Relaxed surfaces of Ge (Cmcm)

Miller indices refer to the conventional cell with roughly a = 4.0 Å, b = 11.1 Å, c = 13.2 Å. A slab's termination, or an adsorbate's site, needn't be the most stable one. Unless it was free, the lattice is the bulk crystal's, which may come from another functional.

A (001) slab (Ge24), relaxed in r2SCAN+rVV10:
24
Lattice="5.9176 0 0 -2.6904 7.513 0 0 0 24.6146" pbc="T T F"
Ge 4.386 1.57 6.483
Ge 3.295 5.45 7.398
Ge -0.992 3.687 7.744
Ge 0.255 0.326 7.759
Ge 2.594 0.955 8.194
Ge 1.184 4.653 8.344
Ge 0.606 6.635 9.717
Ge 2.038 2.802 9.762
Ge 4.28 3.638 10.198
Ge 2.873 7.391 10.187
Ge 0.08 2.125 11.093
Ge -1.313 5.903 11.065
Ge 0.033 2.146 13.526
Ge -1.266 5.881 13.498
Ge 4.218 3.635 14.404
Ge 2.935 7.395 14.393
Ge 0.693 6.558 14.829
Ge 1.951 2.878 14.875
Ge 2.529 0.896 16.247
Ge 1.249 4.712 16.397
Ge -1.091 4.082 16.833
Ge -2.337 7.444 16.847
Ge 4.64 1.693 17.193
Ge 3.041 5.326 18.108

A (113) slab (Ge48), relaxed in r2SCAN+rVV10:
48
Lattice="5.9176 0 0 -1.882 17.3181 0 0 0 24.7471" pbc="T T F"
Ge -0.026 2.36 6.807
Ge 0.375 4.853 7.356
Ge -0.106 9.427 7.697
Ge 1.572 11.198 7.962
Ge 2.83 15.088 8.081
Ge 3.995 11.137 8.249
Ge 1.823 2.609 8.491
Ge -1.392 13.494 8.613
Ge 4.258 1.937 8.663
Ge 1.034 13.477 8.707
Ge 2.16 5.097 8.964
Ge 4.593 5.449 9.259
Ge 2.738 16.995 9.684
Ge 0.375 9.05 10.166
Ge 4.779 3.405 10.587
Ge 3.4 11.1 10.729
Ge 4.612 7.372 10.799
Ge 1.106 2.55 10.87
Ge 1.438 12.579 11.002
Ge 0.639 0.145 11.191
Ge 2.586 8.79 11.165
Ge 1.054 16.65 11.436
Ge -0.268 10.943 11.64
Ge 3.073 3.031 12.26
Ge 1.499 14.494 12.487
Ge 4.84 6.582 13.107
Ge 3.518 0.874 13.311
Ge 5.816 0.061 13.556
Ge 1.987 8.734 13.582
Ge 3.135 4.946 13.745
Ge -0.04 10.153 13.948
Ge 3.466 14.974 13.878
Ge 1.173 6.425 14.019
Ge -0.207 14.12 14.16
Ge 4.197 8.475 14.581
Ge 1.835 0.53 15.063
Ge -0.021 12.076 15.488
Ge 2.412 12.427 15.783
Ge 3.538 4.048 16.04
Ge 0.047 4.031 16.134
Ge 0.315 15.587 16.084
Ge 2.75 14.916 16.256
Ge 0.577 6.388 16.499
Ge 1.742 2.437 16.666
Ge 3.001 6.326 16.785
Ge 4.678 8.098 17.05
Ge 4.197 12.672 17.391
Ge -1.319 15.165 17.94

A (111) slab (Ge36), relaxed in r2SCAN+rVV10:
36
Lattice="5.9176 0 0 1.3452 13.6758 0 0 0 23.868" pbc="T T F"
Ge 5.966 6.494 6.958
Ge 6.073 1.61 7.345
Ge 6.269 11.501 7.843
Ge 5.907 4.048 7.987
Ge 1.911 0.326 8.318
Ge 2.092 7.057 8.278
Ge 4.341 0.186 8.405
Ge 4.459 7.816 8.61
Ge 2.575 11.701 8.921
Ge 2.013 4.792 9.158
Ge 4.623 10.257 9.198
Ge 4.261 4.182 9.774
Ge 4.758 6.451 10.639
Ge 4.645 0.298 10.893
Ge 2.033 12.54 11.231
Ge 1.114 5.837 11.274
Ge 4.744 2.62 11.565
Ge 4.878 10.43 11.698
Ge 4.267 12.794 12.17
Ge 3.056 6.929 12.303
Ge 0.768 3.712 12.594
Ge 1.194 10.684 12.637
Ge 3.155 9.251 12.975
Ge 3.042 3.097 13.229
Ge 3.538 5.366 14.094
Ge 5.787 4.756 14.71
Ge 4.522 12.967 14.67
Ge 6.57 11.524 14.947
Ge 3.341 1.732 15.258
Ge 5.888 9.223 15.55
Ge 3.459 9.362 15.463
Ge 5.707 2.492 15.59
Ge 1.893 5.5 15.881
Ge 2.875 11.723 16.025
Ge 1.727 7.939 16.523
Ge 1.833 3.054 16.91

A (011) slab (Ge36), relaxed in r2SCAN+rVV10:
36
Lattice="3.9901 0 0 0 17.2357 0 0 0 25.5968" pbc="T T F"
Ge 0 6.968 7.191
Ge 0 13.874 7.479
Ge 0 1.306 7.587
Ge 0 9.337 8.238
Ge 1.995 14.945 8.308
Ge 1.995 6.161 8.465
Ge 1.995 0.103 8.625
Ge 0 11.77 8.759
Ge 1.995 8.418 9.42
Ge 0 2.848 9.53
Ge 1.995 4.228 9.932
Ge 1.995 11.755 10.199
Ge 1.995 0.169 11.126
Ge 1.995 9.649 11.515
Ge 0 1.502 11.608
Ge 1.995 13.091 12.224
Ge 1.995 4.621 12.394
Ge 1.995 15.526 12.673
Ge 0 9.685 12.924
Ge 0 3.355 13.203
Ge 0 12.12 13.373
Ge 1.995 6.474 13.989
Ge 0 15.562 14.082
Ge 0 7.807 14.471
Ge 0 13.456 15.398
Ge 0 3.747 15.664
Ge 1.995 5.128 16.066
Ge 0 16.793 16.177
Ge 1.995 13.441 16.838
Ge 0 7.873 16.972
Ge 0 1.814 17.131
Ge 0 10.266 17.289
Ge 1.995 15.874 17.358
Ge 1.995 6.669 18.009
Ge 1.995 11.337 18.118
Ge 1.995 1.007 18.406

A (152) slab (Ge72), relaxed in r2SCAN+rVV10:
72
Lattice="11.4256 0 0 -4.4583 13.7134 0 0 0 24.9562" pbc="T T F"
Ge 6.384 10.858 7.015
Ge 3.118 4.388 7.102
Ge 1.105 11.589 7.197
Ge 7.391 1.887 7.626
Ge -2.007 6.305 7.952
Ge 2.722 13.232 8.005
Ge 5.007 2.749 8.061
Ge 7.031 6.299 8.3
Ge 6.573 8.695 8.304
Ge 1.121 3.531 8.368
Ge 4.373 11.504 8.512
Ge -2.892 11.244 8.618
Ge -2.416 8.599 8.92
Ge 2.354 9.985 8.876
Ge -0.515 12.401 8.944
Ge -1.108 4.387 9.32
Ge 5.56 4.73 9.489
Ge 3.218 5.482 9.485
Ge 4.071 1.099 9.689
Ge 8.558 2.564 9.795
Ge 1.806 1.91 10.028
Ge 3.182 7.903 10.09
Ge 5.493 8.664 10.512
Ge 0.567 10.756 10.471
Ge 5.28 11.116 10.734
Ge -1.128 9.001 10.938
Ge -3.805 11.848 10.882
Ge 6.802 3.6 11.258
Ge 2.148 4.096 11.256
Ge 0.542 0.509 11.566
Ge -0.139 4.846 11.574
Ge 9.694 1.442 11.753
Ge 5.084 1.856 11.835
Ge -0.097 7.17 12.213
Ge 2.155 8.078 12.322
Ge -2.835 10.127 12.347
Ge 6.734 8.467 12.609
Ge 1.744 10.516 12.634
Ge 3.996 11.424 12.743
Ge 3.273 3.024 13.121
Ge 10.089 3.438 13.204
Ge 8.496 0.035 13.382
Ge 7.815 4.371 13.39
Ge 6.21 0.785 13.7
Ge 1.556 1.28 13.698
Ge 5.027 9.593 14.019
Ge 7.704 6.746 14.074
Ge -1.381 7.477 14.223
Ge -1.594 9.93 14.444
Ge 3.332 7.838 14.485
Ge 6.551 2.97 14.928
Ge 0.717 10.69 14.866
Ge -0.201 2.317 15.161
Ge 4.286 3.782 15.267
Ge 2.797 0.151 15.467
Ge 0.681 13.112 15.471
Ge 9.465 0.493 15.636
Ge 4.414 6.193 16.013
Ge 6.315 9.995 16.036
Ge 1.544 8.608 16.081
Ge 6.791 7.35 16.338
Ge -0.474 7.09 16.444
Ge 7.237 1.349 16.588
Ge -2.674 9.899 16.652
Ge -3.132 12.295 16.656
Ge 3.35 2.132 16.895
Ge 1.177 5.362 16.951
Ge 5.906 12.289 17.005
Ge 0.966 2.993 17.33
Ge 2.794 7.005 17.759
Ge 5.24 0.492 17.854
Ge -2.486 7.735 17.941

A (154) slab (Ge84), relaxed in r2SCAN+rVV10:
84
Lattice="11.4256 0 0 2.5089 15.2801 0 0 0 25.6758" pbc="T T F"
Ge 4.633 13.927 7.208
Ge 10.913 9.641 7.433
Ge 4.678 10.142 7.575
Ge 4.732 2.251 7.906
Ge 6.269 6.01 7.881
Ge 11.712 11.98 8.237
Ge 2.699 0.844 8.318
Ge 10.857 4.335 8.322
Ge 8.263 4.601 8.411
Ge 5.865 12.1 8.353
Ge 2.532 13.308 8.571
Ge 7.195 2.371 8.714
Ge 4.382 4.643 8.688
Ge 6.156 8.367 8.66
Ge 0.634 2.122 8.93
Ge 8.561 9.206 8.86
Ge 1.982 5.297 9.069
Ge 3.124 11.05 9.449
Ge 12.525 9.517 9.467
Ge 7.916 11.474 9.633
Ge 10.922 0.109 9.851
Ge 8.605 0.954 10.22
Ge 10.212 12.318 10.22
Ge 2.309 7.442 10.253
Ge 5.58 3.304 10.428
Ge 4.006 1.279 10.477
Ge 4.707 8.076 10.704
Ge 1.247 3.702 10.779
Ge 10.337 4.426 10.821
Ge 9.228 8.573 11.133
Ge 11.038 10.217 11.32
Ge 10.017 14.422 11.41
Ge 4.304 10.423 11.485
Ge 6.633 11.215 11.791
Ge 9.079 2.661 11.95
Ge 10.235 6.518 12.034
Ge 7.76 15.108 11.968
Ge 0.591 0.205 12.118
Ge 2.284 2.004 12.084
Ge 12.551 7.194 12.393
Ge 6.827 3.388 12.613
Ge 5.786 7.499 12.846
Ge 7.589 9.189 12.83
Ge 6.548 13.299 13.063
Ge 12.25 9.493 13.283
Ge 10.275 1.202 13.558
Ge 3.14 10.17 13.642
Ge 11.091 14.683 13.592
Ge 5.615 1.579 13.708
Ge 4.296 14.027 13.726
Ge 6.742 5.472 13.885
Ge 9.071 6.264 14.19
Ge 3.358 2.265 14.266
Ge 2.337 6.471 14.356
Ge 4.147 8.115 14.543
Ge 3.038 12.261 14.855
Ge 12.128 12.985 14.897
Ge 8.668 8.611 14.972
Ge 6.86 0.128 15.198
Ge 7.795 13.383 15.248
Ge 11.066 9.246 15.423
Ge 2.261 0.453 15.456
Ge 3.163 4.37 15.456
Ge 11.37 1.298 15.825
Ge 5.459 5.213 16.042
Ge 10.251 5.637 16.227
Ge 12.275 7.17 16.209
Ge 11.393 11.391 16.607
Ge 12.741 14.565 16.746
Ge 4.814 7.482 16.816
Ge 7.219 8.321 17.016
Ge 8.993 12.044 16.988
Ge 6.18 14.316 16.962
Ge 10.844 3.379 17.105
Ge 7.511 4.587 17.323
Ge 5.112 12.086 17.265
Ge 8.167 0.563 17.358
Ge 1.663 4.707 17.439
Ge 2.518 12.352 17.354
Ge 7.106 10.677 17.795
Ge 8.643 14.436 17.77
Ge 8.697 6.545 18.101
Ge 2.462 7.046 18.243
Ge 8.742 2.76 18.467

A (132) slab (Ge60), relaxed in r2SCAN+rVV10 with the first 22 atoms held:
60
Lattice="8.1768 0 0 -2.3355 14.2295 0 0 0 26.5026" pbc="T T F"
Ge -0.364 3.976 11.138
Ge 5.746 10.465 11.419
Ge 6.669 0.307 11.46
Ge 5.594 4.573 11.975
Ge 4.182 8.644 12.016
Ge 4.45 0.904 12.297
Ge 1.261 2.874 12.572
Ge -0.364 7.838 12.735
Ge 5.594 6.824 12.905
Ge 1.412 11.247 13.041
Ge -0.806 10.233 13.212
Ge -0.096 0.968 13.375
Ge 4.892 2.937 13.65
Ge 2.825 9.427 13.931
Ge 1.412 13.498 13.972
Ge 2.674 3.535 14.487
Ge 1.261 7.606 14.528
Ge -0.806 14.095 14.809
Ge 6.517 1.835 15.084
Ge 4.892 6.799 15.247
Ge 2.674 5.785 15.417
Ge -1.508 10.208 15.554
Ge 2.92 2.698 7.145
Ge 3.237 8.812 7.78
Ge 4.803 12.679 7.978
Ge 6.043 5.055 8.243
Ge 4.084 6.582 8.2
Ge 5.161 10.24 8.258
Ge 5.318 2.719 8.393
Ge 2.376 4.857 8.42
Ge 1.513 1.379 8.843
Ge 0.57 11.579 8.842
Ge -1.126 13.203 8.843
Ge 0.119 5.602 9.357
Ge -0.968 9.755 9.448
Ge 7.369 1.969 9.725
Ge 4.037 4.044 10.164
Ge 2.559 8.832 10.201
Ge 0.3 7.846 10.363
Ge 4.366 12.279 10.468
Ge 2.128 11.253 10.679
Ge 2.784 1.949 10.881
Ge 4.412 9.243 15.762
Ge 3.012 13.949 15.786
Ge 2.038 1.849 16.229
Ge -0.016 8.421 16.482
Ge -1.199 12.431 16.572
Ge -0.294 2.433 17.073
Ge 6.505 6.598 17.051
Ge -0.02 4.826 17.419
Ge 4.738 13.21 17.497
Ge 4.073 1.039 17.595
Ge 1.12 12.891 17.68
Ge 2.111 5.95 17.916
Ge 3.465 9.013 18.069
Ge 3.16 11.438 18.056
Ge 1.193 8.193 18.648
Ge 4.457 5.348 18.716
Ge 6.487 1.126 18.808
Ge 5.353 7.607 19.144

A (045) slab (Ge144), relaxed in r2SCAN+rVV10 with the first 60 atoms held:
144
Lattice="7.9802 0 0 1.995 38.3094 0 0 0 25.3587" pbc="T T F"
Ge 1.995 17.051 10.633
Ge 5.985 17.051 10.633
Ge 1.995 25.355 10.63
Ge 5.985 25.355 10.63
Ge 1.995 1.594 10.775
Ge 5.985 1.594 10.775
Ge 3.99 26.763 10.76
Ge 7.98 26.763 10.76
Ge 3.99 3.001 10.904
Ge 7.98 3.001 10.904
Ge 3.99 11.305 10.901
Ge 7.98 11.305 10.901
Ge 1.995 6.168 11.247
Ge 5.985 6.168 11.247
Ge 3.99 13.734 11.348
Ge 7.98 13.734 11.348
Ge 3.99 32.275 11.416
Ge 7.98 32.275 11.416
Ge 3.99 17.262 12.031
Ge 7.98 17.262 12.031
Ge 3.99 35.802 12.098
Ge 7.98 35.802 12.098
Ge 3.99 5.059 12.2
Ge 7.98 5.059 12.2
Ge 1.995 8.226 12.542
Ge 5.985 8.226 12.542
Ge 3.99 38.232 12.545
Ge 7.98 38.232 12.545
Ge 3.99 9.633 12.672
Ge 7.98 9.633 12.672
Ge 3.99 22.774 12.687
Ge 7.98 22.774 12.687
Ge 1.995 24.182 12.817
Ge 5.985 24.182 12.817
Ge 1.995 32.485 12.813
Ge 5.985 32.485 12.813
Ge 3.99 27.349 13.159
Ge 7.98 27.349 13.159
Ge 3.99 15.146 13.328
Ge 7.98 15.146 13.328
Ge 1.995 34.915 13.261
Ge 5.985 34.915 13.261
Ge 3.99 0.132 13.943
Ge 7.98 0.132 13.943
Ge 3.99 18.673 14.01
Ge 7.98 18.673 14.01
Ge 1.995 26.239 14.112
Ge 5.985 26.239 14.112
Ge 3.99 21.102 14.458
Ge 7.98 21.102 14.458
Ge 3.99 29.406 14.455
Ge 7.98 29.406 14.455
Ge 3.99 5.645 14.599
Ge 7.98 5.645 14.599
Ge 1.995 30.814 14.584
Ge 5.985 30.814 14.584
Ge 1.995 7.052 14.729
Ge 5.985 7.052 14.729
Ge 1.995 15.356 14.726
Ge 5.985 15.356 14.726
Ge 7.985 2.247 6.949
Ge 5.99 35.967 7.003
Ge 5.988 28.883 7.149
Ge 2.006 35.995 7.101
Ge 6.793 7.558 7.292
Ge 2.847 9.46 7.858
Ge 4.028 37.032 7.918
Ge 7.957 37.021 7.921
Ge 4.003 2.189 7.97
Ge 1.587 13.312 7.956
Ge 2.001 29.131 7.96
Ge 5.98 31.508 8.089
Ge 1.114 7.808 8.167
Ge 1.816 1.112 8.297
Ge 6.18 1.1 8.295
Ge 1.989 31.605 8.376
Ge 5.172 8.933 8.515
Ge 4.052 4.476 8.647
Ge 7.049 13.156 8.63
Ge 5.986 34.03 8.579
Ge 7.992 4.014 8.694
Ge 1.996 34.122 8.705
Ge 1.878 5.599 8.837
Ge 6.193 5.676 8.82
Ge 2.024 18.79 8.892
Ge 2.022 23.538 8.903
Ge 6.015 18.892 8.971
Ge 4.231 28.434 8.962
Ge 7.75 28.433 8.96
Ge 2.008 11.23 9.407
Ge 5.959 11.043 9.471
Ge 4.106 30.804 9.549
Ge 7.854 30.801 9.552
Ge 3.972 19.876 9.789
Ge 8.061 19.881 9.786
Ge 6.003 23.127 9.836
Ge 1.981 14.593 10.112
Ge 4.035 34.336 10.077
Ge 7.937 34.334 10.075
Ge 5.927 14.656 10.162
Ge 3.76 22.249 10.202
Ge 8.25 22.26 10.192
Ge 3.747 10.146 15.159
Ge 8.256 10.133 15.167
Ge 2.05 17.757 15.195
Ge 5.996 17.806 15.253
Ge 1.951 36.387 15.285
Ge 6.028 36.383 15.288
Ge 5.999 9.284 15.51
Ge 3.956 12.523 15.559
Ge 8.036 12.512 15.562
Ge 4.098 1.612 15.804
Ge 7.862 1.614 15.801
Ge 6.01 21.078 15.917
Ge 2 21.409 15.887
Ge 4.236 3.979 16.4
Ge 7.758 3.98 16.4
Ge 5.996 13.506 16.368
Ge 2.022 8.851 16.474
Ge 2.002 13.606 16.462
Ge 6.022 26.841 16.515
Ge 1.913 26.691 16.569
Ge 3.931 28.103 16.604
Ge 8.955 19.269 16.746
Ge 8.02 28.308 16.696
Ge 3.989 36.583 16.667
Ge 7.98 36.728 16.773
Ge 1.987 0.801 16.985
Ge 1.769 31.34 17.062
Ge 6.187 31.339 17.058
Ge 5.982 0.924 17.257
Ge 5.171 22.9 17.259
Ge 2.008 3.276 17.397
Ge 6.418 19.056 17.412
Ge 2.823 23.151 17.439
Ge 3.977 30.351 17.375
Ge 5.984 33.727 17.447
Ge 1.961 33.728 17.452
Ge 4.943 25.13 17.917
Ge 5.996 3.529 18.212
Ge 3.975 34.745 18.341
Ge 7.962 34.789 18.31
Ge 7.964 30.14 18.4
Ge 2.457 25.312 18.638

A (045) slab (Ge144), relaxed in r2SCAN+rVV10 with the first 54 atoms held:
144
Lattice="7.9802 0 0 1.995 38.3094 0 0 0 25.3064" pbc="T T F"
Ge 3.99 17.262 10.707
Ge 7.98 17.262 10.707
Ge 3.99 35.802 10.775
Ge 7.98 35.802 10.775
Ge 3.99 5.059 10.876
Ge 7.98 5.059 10.876
Ge 1.995 8.226 11.219
Ge 5.985 8.226 11.219
Ge 3.99 38.232 11.222
Ge 7.98 38.232 11.222
Ge 3.99 9.633 11.348
Ge 7.98 9.633 11.348
Ge 3.99 22.774 11.363
Ge 7.98 22.774 11.363
Ge 1.995 24.182 11.493
Ge 5.985 24.182 11.493
Ge 1.995 32.485 11.49
Ge 5.985 32.485 11.49
Ge 3.99 27.349 11.835
Ge 7.98 27.349 11.835
Ge 1.995 34.915 11.937
Ge 5.985 34.915 11.937
Ge 3.99 15.146 12.005
Ge 7.98 15.146 12.005
Ge 3.99 0.132 12.619
Ge 7.98 0.132 12.619
Ge 3.99 18.673 12.687
Ge 7.98 18.673 12.687
Ge 1.995 26.239 12.789
Ge 5.985 26.239 12.789
Ge 3.99 21.102 13.134
Ge 7.98 21.102 13.134
Ge 3.99 29.406 13.131
Ge 7.98 29.406 13.131
Ge 3.99 5.645 13.276
Ge 7.98 5.645 13.276
Ge 1.995 30.814 13.261
Ge 5.985 30.814 13.261
Ge 1.995 7.052 13.405
Ge 5.985 7.052 13.405
Ge 1.995 15.356 13.402
Ge 5.985 15.356 13.402
Ge 3.99 10.219 13.748
Ge 7.98 10.219 13.748
Ge 1.995 17.785 13.849
Ge 5.985 17.785 13.849
Ge 1.995 36.326 13.917
Ge 5.985 36.326 13.917
Ge 1.995 21.313 14.532
Ge 5.985 21.313 14.532
Ge 3.99 1.544 14.599
Ge 7.98 1.544 14.599
Ge 1.995 9.11 14.701
Ge 5.985 9.11 14.701
Ge 1.995 2.532 7.054
Ge 5.982 2.539 7.055
Ge 2.005 34.465 7.191
Ge 6 34.72 7.195
Ge 1.996 5.758 7.333
Ge 5.985 5.757 7.338
Ge 1.817 32.053 7.435
Ge 5.867 32.303 7.373
Ge 1.984 23.474 7.537
Ge 3.987 4.081 7.586
Ge 7.98 4.084 7.586
Ge 1.978 18.855 7.643
Ge 5.996 11.807 7.73
Ge 5.973 18.88 7.689
Ge 7.171 28.517 7.726
Ge 3.923 30.927 8
Ge 7.756 30.881 8.087
Ge 5.971 23.238 8.541
Ge 4.916 28.781 8.522
Ge 2.007 12.061 8.55
Ge 3.962 19.861 8.591
Ge 7.978 19.872 8.582
Ge 5.977 14.428 8.679
Ge 4.005 34.483 8.715
Ge 7.986 34.461 8.736
Ge 3.759 22.266 8.879
Ge 8.184 22.273 8.87
Ge 1.978 14.503 8.999
Ge 5.987 16.937 9.246
Ge 1.909 25.305 9.242
Ge 1.992 17.012 9.286
Ge 5.964 25.481 9.328
Ge 3.898 26.779 9.427
Ge 7.972 26.873 9.41
Ge 1.989 1.605 9.461
Ge 5.984 1.606 9.46
Ge 4.232 11.305 9.55
Ge 7.762 11.304 9.549
Ge 3.987 2.909 9.828
Ge 7.977 2.914 9.823
Ge 1.998 6.127 9.849
Ge 5.983 6.128 9.853
Ge 4 32.378 10.06
Ge 7.976 32.358 10.088
Ge 4.122 13.663 10.154
Ge 7.824 13.659 10.16
Ge 3.995 12.36 14.803
Ge 7.985 12.361 14.802
Ge 4.269 4.015 15.028
Ge 0.266 3.953 15.084
Ge 2 13.669 15.173
Ge 5.99 13.669 15.176
Ge 2.067 26.8 15.195
Ge 5.854 26.788 15.224
Ge 7.953 28.03 15.348
Ge 7.98 36.541 15.335
Ge 3.998 36.611 15.311
Ge 3.966 28.358 15.358
Ge 2.162 31.307 15.737
Ge 5.757 31.308 15.745
Ge 5.942 0.713 15.868
Ge 2.01 0.754 15.874
Ge 1.784 19.196 15.912
Ge 6.09 19.215 15.896
Ge 7.946 30.285 16.078
Ge 1.939 33.681 16.163
Ge 5.972 33.68 16.167
Ge 6.206 3.503 16.436
Ge 2.35 3.587 16.445
Ge 2.284 22.8 16.391
Ge 6.05 22.816 16.394
Ge 3.939 19.811 16.898
Ge 3.958 34.749 16.91
Ge 3.989 11.14 17.018
Ge 7.986 11.141 17.018
Ge 1.96 25.122 16.974
Ge 5.579 25.133 17.035
Ge 3.959 30.148 17.09
Ge 7.949 34.75 17.073
Ge 1.997 9.453 17.23
Ge 5.987 9.459 17.229
Ge 8.194 21.918 17.481
Ge 1.997 12.689 17.567
Ge 5.988 12.677 17.57
Ge 7.926 19.364 17.639
Ge 4.192 22.072 17.829
Ge 7.784 24.356 17.968
Ge 2.708 1.829 18.123
Ge 5.402 1.8 18.099
Ge 3.762 24.644 18.739

A (045) slab (Ge144), relaxed in r2SCAN+rVV10 with the first 54 atoms held:
144
Lattice="7.9802 0 0 1.995 38.3094 0 0 0 25.3064" pbc="T T F"
Ge 3.99 17.262 10.707
Ge 7.98 17.262 10.707
Ge 3.99 35.802 10.775
Ge 7.98 35.802 10.775
Ge 3.99 5.059 10.876
Ge 7.98 5.059 10.876
Ge 1.995 8.226 11.219
Ge 5.985 8.226 11.219
Ge 3.99 38.232 11.222
Ge 7.98 38.232 11.222
Ge 3.99 9.633 11.348
Ge 7.98 9.633 11.348
Ge 3.99 22.774 11.363
Ge 7.98 22.774 11.363
Ge 1.995 24.182 11.493
Ge 5.985 24.182 11.493
Ge 1.995 32.485 11.49
Ge 5.985 32.485 11.49
Ge 3.99 27.349 11.835
Ge 7.98 27.349 11.835
Ge 1.995 34.915 11.937
Ge 5.985 34.915 11.937
Ge 3.99 15.146 12.005
Ge 7.98 15.146 12.005
Ge 3.99 0.132 12.619
Ge 7.98 0.132 12.619
Ge 3.99 18.673 12.687
Ge 7.98 18.673 12.687
Ge 1.995 26.239 12.789
Ge 5.985 26.239 12.789
Ge 3.99 21.102 13.134
Ge 7.98 21.102 13.134
Ge 3.99 29.406 13.131
Ge 7.98 29.406 13.131
Ge 3.99 5.645 13.276
Ge 7.98 5.645 13.276
Ge 1.995 30.814 13.261
Ge 5.985 30.814 13.261
Ge 1.995 7.052 13.405
Ge 5.985 7.052 13.405
Ge 1.995 15.356 13.402
Ge 5.985 15.356 13.402
Ge 3.99 10.219 13.748
Ge 7.98 10.219 13.748
Ge 1.995 17.785 13.849
Ge 5.985 17.785 13.849
Ge 1.995 36.326 13.917
Ge 5.985 36.326 13.917
Ge 1.995 21.313 14.532
Ge 5.985 21.313 14.532
Ge 3.99 1.544 14.599
Ge 7.98 1.544 14.599
Ge 1.995 9.11 14.701
Ge 5.985 9.11 14.701
Ge 1.995 2.53 7.043
Ge 5.984 2.534 7.044
Ge 1.997 34.47 7.185
Ge 5.998 34.722 7.195
Ge 1.994 5.773 7.329
Ge 5.985 5.774 7.334
Ge 1.883 32.048 7.421
Ge 5.947 32.302 7.361
Ge 1.996 23.48 7.532
Ge 3.989 4.088 7.586
Ge 7.98 4.089 7.586
Ge 1.992 18.819 7.622
Ge 5.994 11.773 7.745
Ge 5.982 18.856 7.678
Ge 7.201 28.509 7.713
Ge 3.994 30.942 8.002
Ge 7.827 30.868 8.074
Ge 2.005 12.025 8.538
Ge 3.97 19.883 8.51
Ge 7.995 19.884 8.507
Ge 5.986 23.24 8.524
Ge 4.949 28.781 8.517
Ge 5.98 14.422 8.685
Ge 4 34.492 8.712
Ge 7.984 34.456 8.74
Ge 3.769 22.275 8.878
Ge 8.2 22.276 8.868
Ge 1.988 14.483 9.012
Ge 1.923 25.31 9.241
Ge 5.986 16.93 9.255
Ge 1.994 16.996 9.29
Ge 5.977 25.478 9.328
Ge 5.987 1.597 9.45
Ge 3.914 26.786 9.425
Ge 7.985 26.872 9.409
Ge 1.993 1.596 9.45
Ge 4.218 11.299 9.541
Ge 7.771 11.301 9.542
Ge 3.99 2.911 9.821
Ge 7.981 2.915 9.818
Ge 1.997 6.13 9.848
Ge 5.983 6.131 9.852
Ge 4.124 13.669 10.143
Ge 7.835 13.671 10.144
Ge 7.974 32.348 10.083
Ge 3.998 32.389 10.059
Ge 3.989 12.357 14.812
Ge 7.982 12.358 14.811
Ge 4.009 4.031 15.056
Ge 7.999 3.96 15.101
Ge 1.995 13.679 15.185
Ge 5.985 13.675 15.183
Ge 2.066 26.802 15.199
Ge 5.859 26.793 15.224
Ge 7.956 28.044 15.346
Ge 3.994 36.581 15.328
Ge 7.976 36.551 15.339
Ge 3.967 28.355 15.354
Ge 2.178 31.308 15.74
Ge 5.755 31.315 15.742
Ge 2.021 0.732 15.872
Ge 5.958 0.718 15.873
Ge 1.788 19.196 15.912
Ge 6.097 19.211 15.899
Ge 7.951 30.303 16.075
Ge 1.973 33.686 16.156
Ge 5.969 33.69 16.161
Ge 2.259 22.802 16.39
Ge 6.042 22.817 16.397
Ge 2.079 3.564 16.466
Ge 5.941 3.559 16.462
Ge 3.944 19.805 16.905
Ge 3.984 11.131 17.022
Ge 7.986 11.132 17.022
Ge 1.959 25.129 16.984
Ge 5.598 25.143 17.039
Ge 7.965 34.737 17.038
Ge 3.97 34.754 16.979
Ge 3.968 30.138 17.087
Ge 1.995 9.432 17.235
Ge 5.985 9.443 17.232
Ge 8.177 21.92 17.486
Ge 1.995 12.691 17.58
Ge 5.985 12.671 17.577
Ge 7.932 19.359 17.643
Ge 4.17 22.078 17.817
Ge 7.788 24.37 17.989
Ge 2.648 1.806 18.117
Ge 5.344 1.805 18.112
Ge 3.775 24.662 18.736

A (153) slab (Ge72), relaxed in r2SCAN+rVV10:
72
Lattice="11.4256 0 0 -0.9747 14.3869 0 0 0 24.3924" pbc="T T F"
Ge 2.031 10.82 7.048
Ge 1.674 2.363 7.051
Ge 8.065 11.814 7.106
Ge 7.896 4.278 7.894
Ge 2.381 8.355 8.129
Ge 9.827 13.204 8.091
Ge 1.044 4.49 8.334
Ge 5.169 4.518 8.342
Ge 2.987 5.982 8.445
Ge 11.225 1.2 8.455
Ge -0.021 11.394 8.528
Ge 4.093 11.832 8.585
Ge 3.755 2.412 8.721
Ge 9.297 10.035 8.654
Ge 8.917 2.127 8.786
Ge 10.137 5.445 8.764
Ge 4.348 9.452 8.95
Ge 6.579 12.496 9.062
Ge 10.114 7.79 9.605
Ge 7.531 0.43 9.944
Ge 1.014 8.439 10.2
Ge 5.179 1.181 10.371
Ge 2.213 3.427 10.35
Ge 9.145 3.972 10.488
Ge 6.684 4.644 10.514
Ge 7.675 10.705 10.45
Ge 6.007 8.878 10.551
Ge 0.882 10.868 10.704
Ge 0.596 1.6 10.763
Ge 3.179 11.631 10.921
Ge 6.8 6.821 11.608
Ge 9.082 7.673 11.838
Ge 3.155 13.882 11.841
Ge 5.524 3.043 11.987
Ge 4.161 9.7 12.096
Ge 8.549 0.78 12.215
Ge 10.259 2.556 12.177
Ge 2.247 8.024 12.297
Ge 1.859 0.293 12.405
Ge 3.253 3.841 12.551
Ge 8.752 10.05 12.554
Ge -0.392 10.902 12.784
Ge 3.228 6.092 13.471
Ge 6.786 1.736 13.63
Ge 5.526 6.855 13.688
Ge 0.401 8.846 13.841
Ge 10.158 7.018 13.942
Ge -0.276 13.079 13.878
Ge 8.688 13.752 13.904
Ge 2.204 2.156 14.022
Ge 4.194 14.297 14.042
Ge 5.394 9.284 14.192
Ge -0.148 2.906 14.449
Ge 7.72 9.934 14.788
Ge -0.171 5.227 15.331
Ge 2.059 8.272 15.442
Ge 9.891 1.209 15.606
Ge 7.696 12.279 15.628
Ge 3.628 0.924 15.671
Ge 8.536 7.689 15.739
Ge 2.315 5.892 15.808
Ge 7.583 2.137 15.937
Ge 6.428 6.329 15.864
Ge 3.421 11.742 15.947
Ge 1.239 13.205 16.051
Ge 5.364 13.234 16.058
Ge 8.006 4.52 16.301
Ge 4.027 9.368 16.264
Ge 9.937 13.446 16.499
Ge 5.708 0.974 17.341
Ge 9.768 5.909 17.286
Ge 4.377 6.904 17.345
